Relaxed crystal structures

GdCl3 (P63/m), relaxed in r2SCAN+rVV10:
{"group": "P6_3/m", "cell": {"a": 7.344, "c": 4.096}, "sites": [["Gd", "2c", "1/3", "2/3", 0.25], ["Cl", "6h", 0.3885, 0.0875, 0.25]]}

Na3GdCl6 (P21/c), relaxed in r2SCAN+rVV10:
{"group": "P2_1/n", "cell": {"a": 6.736, "b": 7.25, "c": 10.085, "beta": 91.46}, "sites": [["Gd", "2a", 0, 0, 0], ["Na", "2d", 0, 0, 0.5], ["Na", "4e", 0.533, 0.9127, 0.24], ["Cl", "4e", 0.1494, 0.0658, 0.2441], ["Cl", "4e", 0.6772, 0.1807, 0.0691], ["Cl", "4e", 0.1703, 0.3104, 0.9185]]}

Cs3Gd2Cl9 (P-3m1), relaxed in r2SCAN+rVV10:
{"group": "P-3m1", "cell": {"a": 7.466, "c": 9.328}, "sites": [["Cs", "1a", 0, 0, 0], ["Cs", "2d", "1/3", "2/3", 0.6471], ["Gd", "2d", "1/3", "2/3", 0.1839], ["Cl", "3e", 0.5, 0, 0], ["Cl", "6i", 0.1644, 0.8356, 0.3277]]}
